Relaxed structures from a DFT study of Ta((CH3)3CN)(N(CH3)2)2(NH3) adsorbed on N-terminated ε-TaN(10-11)

They can include metastable forms and reference structures, such as a clean host or a free molecule. Learned potentials proposed many of the starting structures, and made any amorphous part.

A slab (C8H24N88Ta85), relaxed in rev-vdW-DF2 with the first 98 atoms held:
205
Lattice="14.9646 0 0 -5.2147 13.088 0 0 0 27.5" pbc="T T F"
N 11.251 1.442 6
N 1.955 3.312 6
N 7.623 5.182 6
N -1.673 7.051 6
N 3.996 8.921 6
N 9.664 10.791 6
N 0.368 12.661 6
Ta 7.607 0.112 6.553
Ta 13.276 1.981 6.553
Ta 3.98 3.851 6.553
Ta 9.648 5.721 6.553
Ta 0.352 7.59 6.553
Ta 6.02 9.46 6.553
Ta -3.276 11.33 6.553
N 3.023 0.073 6.961
Ta 1.599 1.541 6.961
N 8.692 1.943 6.961
Ta 7.267 3.411 6.961
N -0.604 3.812 6.961
Ta -2.029 5.281 6.961
N 5.064 5.682 6.961
Ta 3.64 7.15 6.961
N 10.732 7.552 6.961
Ta 9.308 9.02 6.961
N 1.436 9.422 6.961
Ta 0.012 10.89 6.961
N 7.105 11.291 6.961
Ta 5.68 12.76 6.961
Ta 4.886 1.101 7.369
Ta 10.555 2.971 7.369
Ta 1.259 4.841 7.369
Ta 6.927 6.711 7.369
Ta -2.369 8.58 7.369
Ta 3.3 10.45 7.369
Ta 8.968 12.32 7.369
N -0.182 1.239 7.922
N 5.487 3.109 7.922
N 11.155 4.979 7.922
N 1.859 6.848 7.922
N 7.527 8.718 7.922
N -1.769 10.588 7.922
N 3.9 12.457 7.922
N 6.716 0.673 8.447
N 12.385 2.542 8.447
N 3.089 4.412 8.447
N 8.757 6.282 8.447
N -0.539 8.151 8.447
N 5.129 10.021 8.447
N -4.167 11.891 8.447
Ta 8.741 1.212 9
Ta -0.555 3.081 9
Ta 5.113 4.951 9
Ta 10.782 6.821 9
Ta 1.486 8.69 9
Ta 7.154 10.56 9
Ta -2.142 12.43 9
Ta 12.029 0.772 9.408
N 4.157 1.173 9.408
Ta 2.733 2.641 9.408
N 9.826 3.043 9.408
Ta 8.401 4.511 9.408
N 0.529 4.912 9.408
Ta -0.895 6.381 9.408
N 6.198 6.782 9.408
Ta 4.773 8.251 9.408
N -3.098 8.652 9.408
Ta 10.442 10.12 9.408
N 2.57 10.521 9.408
Ta 1.146 11.99 9.408
N 8.239 12.391 9.408
Ta 0.352 0.332 9.816
Ta 6.02 2.201 9.816
Ta 11.689 4.071 9.816
Ta 2.393 5.941 9.816
Ta 8.061 7.811 9.816
Ta -1.235 9.68 9.816
Ta 4.433 11.55 9.816
N 10.248 0.469 10.369
N 0.952 2.339 10.369
N 6.62 4.209 10.369
N 12.289 6.078 10.369
N 2.993 7.948 10.369
N 8.661 9.818 10.369
N -0.635 11.688 10.369
N 7.85 1.772 10.894
N -1.446 3.642 10.894
N 4.223 5.512 10.894
N 9.891 7.382 10.894
N 0.595 9.251 10.894
N 6.263 11.121 10.894
N -3.033 12.991 10.894
Ta 4.206 0.442 11.447
Ta 9.875 2.312 11.447
Ta 0.579 4.181 11.447
Ta 6.247 6.051 11.447
Ta -3.049 7.921 11.447
Ta 2.619 9.79 11.447
Ta 8.288 11.66 11.447
Ta 7.495 0 11.849
Ta 0.253 7.472 11.846
N 3.7 11.632 11.823
N 14.588 0.394 11.859
Ta 13.177 1.865 11.853
N 5.299 2.263 11.86
Ta 3.884 3.733 11.854
N 10.965 4.135 11.859
Ta 9.551 5.606 11.853
N 1.669 6.003 11.855
N 7.328 7.882 11.862
Ta 5.908 9.351 11.865
N -1.954 9.75 11.862
Ta -3.373 11.214 11.851
Ta 1.485 1.425 12.27
Ta 7.156 3.306 12.262
Ta 12.824 5.169 12.265
Ta 3.536 7.041 12.265
Ta 9.191 8.911 12.269
Ta -0.092 10.803 12.284
Ta 5.576 12.65 12.254
N 11.395 1.578 12.795
N 2.095 3.436 12.793
N 7.764 5.322 12.794
N -1.529 7.186 12.792
N 4.118 9.052 12.804
N 9.805 10.921 12.794
N 0.502 12.789 12.82
N 3.308 0.949 13.341
N 8.973 2.842 13.324
N -0.328 4.692 13.334
N 11.011 8.441 13.34
N 1.716 10.305 13.332
N 7.387 12.162 13.349
N 5.345 6.582 13.367
Ta 5.402 1.582 13.923
Ta 11.051 3.471 13.936
Ta 1.744 5.325 13.923
Ta 7.415 7.22 13.94
Ta -1.868 9.083 13.936
Ta 3.773 10.941 13.873
Ta 9.451 12.812 13.933
Ta 8.587 1.039 14.237
N 0.761 1.547 14.324
Ta -0.74 2.896 14.273
N 6.438 3.417 14.316
Ta 4.94 4.765 14.266
N 12.1 5.291 14.322
Ta 10.607 6.646 14.275
N 2.793 7.12 14.284
Ta 1.334 8.506 14.271
N 8.442 9.055 14.324
Ta 6.919 10.382 14.286
N -0.815 10.908 14.324
Ta -2.326 12.237 14.27
N 4.852 12.761 14.254
Ta 11.928 0.719 14.629
Ta 2.665 2.598 14.595
Ta 8.327 4.484 14.592
Ta -0.969 6.346 14.594
Ta 10.36 10.086 14.595
Ta 4.633 8.18 14.689
Ta 1.173 11.876 14.731
N 6.856 0.702 15.114
N 12.473 2.56 15.156
N 3.183 4.424 15.156
N 8.847 6.314 15.159
N -0.426 8.169 15.152
N 5.114 10.12 15.242
N -4.08 11.911 15.163
H 6.612 12.663 16.568
Ta 3.414 10.307 16.721
H 10.459 0.807 16.838
H 0.022 9.66 16.84
H 2.283 7.242 16.931
N 4.2 8.182 16.868
N 1.317 11.374 16.874
H 3.648 6.125 17.046
H -0.787 11.206 17.177
C 11.249 0.198 17.309
H 6.202 8.792 17.276
H 7.468 0.116 17.446
C 3.293 7.122 17.352
C 0.132 10.622 17.357
H 5.878 7.062 17.573
C 5.456 8.08 17.648
H 5.704 0.072 17.705
N 4.42 11.441 17.694
H 11.965 0.866 17.811
C 1.421 12.569 17.753
H 7.037 10.843 18.084
C 5.413 12.281 18.311
H 3.232 7.119 18.457
H 0.175 10.457 18.451
H 5.27 8.3 18.721
H 1.716 8.87 18.666
N 2.481 9.549 18.703
H 1.572 12.263 18.808
C 6.543 11.409 18.888
H 9.181 0.66 19.043
H 3.242 9.133 19.246
H 2.151 10.369 19.22
C 9.967 0.004 19.443
H 7.3 12.031 19.389
H 6.138 10.693 19.618
H 10.711 0.626 19.964
H 4.296 12.41 20.177

A slab (C8H24N88Ta85), relaxed in rev-vdW-DF2 with the first 98 atoms held:
205
Lattice="14.9646 0 0 -5.2147 13.088 0 0 0 27.5" pbc="T T F"
N 11.251 1.442 6
N 1.955 3.312 6
N 7.623 5.182 6
N -1.673 7.051 6
N 3.996 8.921 6
N 9.664 10.791 6
N 0.368 12.661 6
Ta 7.607 0.112 6.553
Ta 13.276 1.981 6.553
Ta 3.98 3.851 6.553
Ta 9.648 5.721 6.553
Ta 0.352 7.59 6.553
Ta 6.02 9.46 6.553
Ta -3.276 11.33 6.553
N 3.023 0.073 6.961
Ta 1.599 1.541 6.961
N 8.692 1.943 6.961
Ta 7.267 3.411 6.961
N -0.604 3.812 6.961
Ta -2.029 5.281 6.961
N 5.064 5.682 6.961
Ta 3.64 7.15 6.961
N 10.732 7.552 6.961
Ta 9.308 9.02 6.961
N 1.436 9.422 6.961
Ta 0.012 10.89 6.961
N 7.105 11.291 6.961
Ta 5.68 12.76 6.961
Ta 4.886 1.101 7.369
Ta 10.555 2.971 7.369
Ta 1.259 4.841 7.369
Ta 6.927 6.711 7.369
Ta -2.369 8.58 7.369
Ta 3.3 10.45 7.369
Ta 8.968 12.32 7.369
N -0.182 1.239 7.922
N 5.487 3.109 7.922
N 11.155 4.979 7.922
N 1.859 6.848 7.922
N 7.527 8.718 7.922
N -1.769 10.588 7.922
N 3.9 12.457 7.922
N 6.716 0.673 8.447
N 12.385 2.542 8.447
N 3.089 4.412 8.447
N 8.757 6.282 8.447
N -0.539 8.151 8.447
N 5.129 10.021 8.447
N -4.167 11.891 8.447
Ta 8.741 1.212 9
Ta -0.555 3.081 9
Ta 5.113 4.951 9
Ta 10.782 6.821 9
Ta 1.486 8.69 9
Ta 7.154 10.56 9
Ta -2.142 12.43 9
Ta 12.029 0.772 9.408
N 4.157 1.173 9.408
Ta 2.733 2.641 9.408
N 9.826 3.043 9.408
Ta 8.401 4.511 9.408
N 0.529 4.912 9.408
Ta -0.895 6.381 9.408
N 6.198 6.782 9.408
Ta 4.773 8.251 9.408
N -3.098 8.652 9.408
Ta 10.442 10.12 9.408
N 2.57 10.521 9.408
Ta 1.146 11.99 9.408
N 8.239 12.391 9.408
Ta 0.352 0.332 9.816
Ta 6.02 2.201 9.816
Ta 11.689 4.071 9.816
Ta 2.393 5.941 9.816
Ta 8.061 7.811 9.816
Ta -1.235 9.68 9.816
Ta 4.433 11.55 9.816
N 10.248 0.469 10.369
N 0.952 2.339 10.369
N 6.62 4.209 10.369
N 12.289 6.078 10.369
N 2.993 7.948 10.369
N 8.661 9.818 10.369
N -0.635 11.688 10.369
N 7.85 1.772 10.894
N -1.446 3.642 10.894
N 4.223 5.512 10.894
N 9.891 7.382 10.894
N 0.595 9.251 10.894
N 6.263 11.121 10.894
N -3.033 12.991 10.894
Ta 4.206 0.442 11.447
Ta 9.875 2.312 11.447
Ta 0.579 4.181 11.447
Ta 6.247 6.051 11.447
Ta -3.049 7.921 11.447
Ta 2.619 9.79 11.447
Ta 8.288 11.66 11.447
N 5.287 2.284 11.825
Ta 3.867 3.74 11.849
Ta -3.375 11.211 11.845
Ta 7.496 0.003 11.867
N 14.597 0.402 11.861
Ta 13.178 1.865 11.85
N 10.961 4.132 11.859
Ta 9.55 5.605 11.853
N 1.672 6.002 11.86
Ta 0.257 7.473 11.853
N 7.337 7.875 11.859
Ta 5.922 9.346 11.853
N -1.958 9.742 11.855
N 3.7 11.619 11.861
Ta 1.494 1.454 12.282
Ta 7.163 3.302 12.254
Ta 12.824 5.165 12.269
Ta 3.529 7.044 12.263
Ta 9.197 8.909 12.265
Ta -0.092 10.781 12.267
Ta 5.563 12.649 12.268
N 11.391 1.57 12.792
N 2.088 3.44 12.819
N 7.767 5.321 12.794
N -1.531 7.176 12.793
N 4.135 9.06 12.794
N 9.808 10.925 12.791
N 0.489 12.794 12.807
N 3.301 0.956 13.332
N -0.319 4.688 13.341
N 5.345 6.581 13.326
N 11.01 8.432 13.333
N 7.383 12.179 13.339
N 8.975 2.807 13.354
N 1.717 10.321 13.37
Ta 5.356 1.597 13.876
Ta 11.039 3.466 13.931
Ta 1.774 5.32 13.923
Ta 7.424 7.213 13.936
Ta -1.883 9.064 13.923
Ta 3.787 10.959 13.941
Ta 9.466 12.822 13.935
Ta 4.956 4.78 14.243
Ta 8.499 1.02 14.277
N 0.767 1.558 14.319
Ta -0.742 2.888 14.269
N 6.438 3.421 14.254
N 12.102 5.287 14.322
Ta 10.604 6.638 14.272
N 2.811 7.154 14.317
Ta 1.312 8.502 14.266
N 8.472 9.032 14.322
Ta 6.978 10.386 14.275
N -0.831 10.859 14.289
Ta -2.292 12.244 14.273
N 4.816 12.792 14.321
Ta 11.948 0.736 14.592
Ta 8.321 4.474 14.615
Ta -0.962 6.337 14.594
Ta 4.7 8.224 14.592
Ta 10.368 10.084 14.594
Ta 2.749 2.524 14.729
Ta 1.007 11.923 14.692
N 3.224 4.437 15.117
N -4.054 11.908 15.148
N 6.69 0.779 15.245
N 12.467 2.562 15.163
N 8.851 6.304 15.158
N -0.444 8.163 15.156
N 5.217 10.054 15.161
H 7.626 3.169 16.283
Ta 4.949 0.945 16.721
H 1.57 0.26 16.822
N 2.839 1.995 16.863
H -1.256 10.882 16.928
N 0.599 11.939 16.879
H 0.733 1.795 17.136
H 0.175 9.857 17.098
C 1.658 1.226 17.333
C 8.058 3.153 17.314
H 5.878 4.83 17.349
H 2.557 12.674 17.298
H 8.678 2.248 17.371
H 3.715 3.852 17.439
C -0.251 10.836 17.372
H 8.693 4.03 17.521
H 2.345 10.924 17.587
N 5.894 2.117 17.709
C 2.909 3.187 17.748
H 1.956 3.745 17.709
C 1.857 11.912 17.663
C 6.829 3.077 18.246
C 6.189 4.471 18.345
H 1.689 1.071 18.429
H -0.333 10.851 18.476
H -1.959 12.539 18.612
N 3.999 0.153 18.673
H 1.651 12.115 18.736
H 3.077 2.88 18.801
H 6.909 5.197 18.754
H 5.307 4.448 18.999
H 3.632 0.958 19.187
H -0.455 12.844 19.231
H 7.734 1.612 19.584
C 7.283 2.614 19.642
H 8.025 3.309 20.065
H 6.421 2.572 20.324

A slab (C8H24N88Ta85), relaxed in rev-vdW-DF2 with the first 98 atoms held:
205
Lattice="14.9646 0 0 -5.2147 13.088 0 0 0 27.5" pbc="T T F"
N 11.251 1.442 6
N 1.955 3.312 6
N 7.623 5.182 6
N -1.673 7.051 6
N 3.996 8.921 6
N 9.664 10.791 6
N 0.368 12.661 6
Ta 7.607 0.112 6.553
Ta 13.276 1.981 6.553
Ta 3.98 3.851 6.553
Ta 9.648 5.721 6.553
Ta 0.352 7.59 6.553
Ta 6.02 9.46 6.553
Ta -3.276 11.33 6.553
N 3.023 0.073 6.961
Ta 1.599 1.541 6.961
N 8.692 1.943 6.961
Ta 7.267 3.411 6.961
N -0.604 3.812 6.961
Ta -2.029 5.281 6.961
N 5.064 5.682 6.961
Ta 3.64 7.15 6.961
N 10.732 7.552 6.961
Ta 9.308 9.02 6.961
N 1.436 9.422 6.961
Ta 0.012 10.89 6.961
N 7.105 11.291 6.961
Ta 5.68 12.76 6.961
Ta 4.886 1.101 7.369
Ta 10.555 2.971 7.369
Ta 1.259 4.841 7.369
Ta 6.927 6.711 7.369
Ta -2.369 8.58 7.369
Ta 3.3 10.45 7.369
Ta 8.968 12.32 7.369
N -0.182 1.239 7.922
N 5.487 3.109 7.922
N 11.155 4.979 7.922
N 1.859 6.848 7.922
N 7.527 8.718 7.922
N -1.769 10.588 7.922
N 3.9 12.457 7.922
N 6.716 0.673 8.447
N 12.385 2.542 8.447
N 3.089 4.412 8.447
N 8.757 6.282 8.447
N -0.539 8.151 8.447
N 5.129 10.021 8.447
N -4.167 11.891 8.447
Ta 8.741 1.212 9
Ta -0.555 3.081 9
Ta 5.113 4.951 9
Ta 10.782 6.821 9
Ta 1.486 8.69 9
Ta 7.154 10.56 9
Ta -2.142 12.43 9
Ta 12.029 0.772 9.408
N 4.157 1.173 9.408
Ta 2.733 2.641 9.408
N 9.826 3.043 9.408
Ta 8.401 4.511 9.408
N 0.529 4.912 9.408
Ta -0.895 6.381 9.408
N 6.198 6.782 9.408
Ta 4.773 8.251 9.408
N -3.098 8.652 9.408
Ta 10.442 10.12 9.408
N 2.57 10.521 9.408
Ta 1.146 11.99 9.408
N 8.239 12.391 9.408
Ta 0.352 0.332 9.816
Ta 6.02 2.201 9.816
Ta 11.689 4.071 9.816
Ta 2.393 5.941 9.816
Ta 8.061 7.811 9.816
Ta -1.235 9.68 9.816
Ta 4.433 11.55 9.816
N 10.248 0.469 10.369
N 0.952 2.339 10.369
N 6.62 4.209 10.369
N 12.289 6.078 10.369
N 2.993 7.948 10.369
N 8.661 9.818 10.369
N -0.635 11.688 10.369
N 7.85 1.772 10.894
N -1.446 3.642 10.894
N 4.223 5.512 10.894
N 9.891 7.382 10.894
N 0.595 9.251 10.894
N 6.263 11.121 10.894
N -3.033 12.991 10.894
Ta 4.206 0.442 11.447
Ta 9.875 2.312 11.447
Ta 0.579 4.181 11.447
Ta 6.247 6.051 11.447
Ta -3.049 7.921 11.447
Ta 2.619 9.79 11.447
Ta 8.288 11.66 11.447
Ta 7.512 -0.001 11.85
Ta 3.884 3.736 11.848
N 10.951 4.156 11.814
Ta 0.257 7.474 11.849
N 14.584 0.401 11.862
Ta 13.17 1.873 11.864
N 5.304 2.273 11.866
Ta 9.531 5.609 11.856
N 1.667 6.003 11.86
N 7.341 7.871 11.861
Ta 5.927 9.342 11.856
N -1.963 9.742 11.859
Ta -3.376 11.215 11.854
N 3.71 11.612 11.853
Ta 12.835 5.174 12.244
Ta 1.487 1.429 12.267
Ta 7.164 3.323 12.287
Ta 3.527 7.035 12.27
Ta 9.196 8.911 12.265
Ta -0.105 10.776 12.265
Ta 5.578 12.65 12.27
N 11.385 1.572 12.81
N 2.099 3.443 12.792
N 7.749 5.306 12.82
N -1.526 7.19 12.791
N 4.136 9.046 12.794
N 9.8 10.931 12.794
N 0.508 12.793 12.792
N 3.304 0.959 13.338
N -0.316 4.69 13.344
N 5.35 6.563 13.343
N 11.009 8.44 13.33
N 1.71 10.3 13.332
N 8.984 2.824 13.355
N 7.379 12.197 13.392
Ta 5.379 1.61 13.938
Ta 11.058 3.459 13.855
Ta 1.745 5.33 13.933
Ta 7.451 7.176 13.93
Ta -1.88 9.079 13.939
Ta 3.778 10.936 13.92
Ta 9.446 12.828 13.943
N 12.113 5.285 14.231
Ta 10.624 6.638 14.25
Ta 8.559 1.017 14.261
N 0.747 1.564 14.32
Ta -0.754 2.906 14.278
N 6.43 3.429 14.319
Ta 4.927 4.763 14.265
N 2.804 7.155 14.325
Ta 1.301 8.503 14.272
N 8.483 9.016 14.323
Ta 6.978 10.368 14.269
N -0.83 10.901 14.323
Ta -2.327 12.255 14.278
N 4.817 12.74 14.273
Ta 2.654 2.608 14.594
Ta -1.001 6.329 14.613
Ta 4.703 8.212 14.595
Ta 10.362 10.093 14.592
Ta 1.065 11.951 14.586
Ta 11.846 0.732 14.697
Ta 8.443 4.364 14.768
N 6.8 0.681 15.147
N 8.883 6.284 15.145
N 3.18 4.432 15.164
N -0.451 8.17 15.152
N 5.218 10.045 15.158
N -4.086 11.925 15.163
N 12.434 2.691 15.31
Ta 10.851 3.08 16.644
N 8.851 3.449 16.595
H 9.007 0.51 16.725
H -1.448 4.667 16.711
H -2.004 6.415 16.677
N 11.123 0.768 16.822
H 4.711 12.08 16.903
H 6.36 2.378 17.017
C 9.889 0.055 17.2
H 6.542 4.855 17.179
N 11.466 5.005 17.178
C -2.114 5.408 17.19
H 13.196 0.495 17.323
H 10.94 7.057 17.316
H 7 12.11 17.355
C 12.203 0.102 17.585
H 9.607 5.926 17.568
H 7.514 1.316 17.84
C 10.67 6.077 17.762
C 7.036 2.302 17.878
H 13.47 2.671 17.892
C 8.056 3.449 17.87
C 7.252 4.752 18.015
H 7.878 5.652 18.03
H -1.71 5.625 18.205
H 9.735 0.11 18.296
N 12.549 2.795 18.33
H 12.04 0.185 18.684
H 6.437 2.358 18.801
H 12.59 3.65 18.889
H 6.667 4.725 18.949
H 10.841 6.167 18.859
H 12.418 2.006 18.968
H 9.575 2.332 18.988
C 9.004 3.276 19.074
H 9.703 4.122 19.171
H 8.435 3.209 20.015
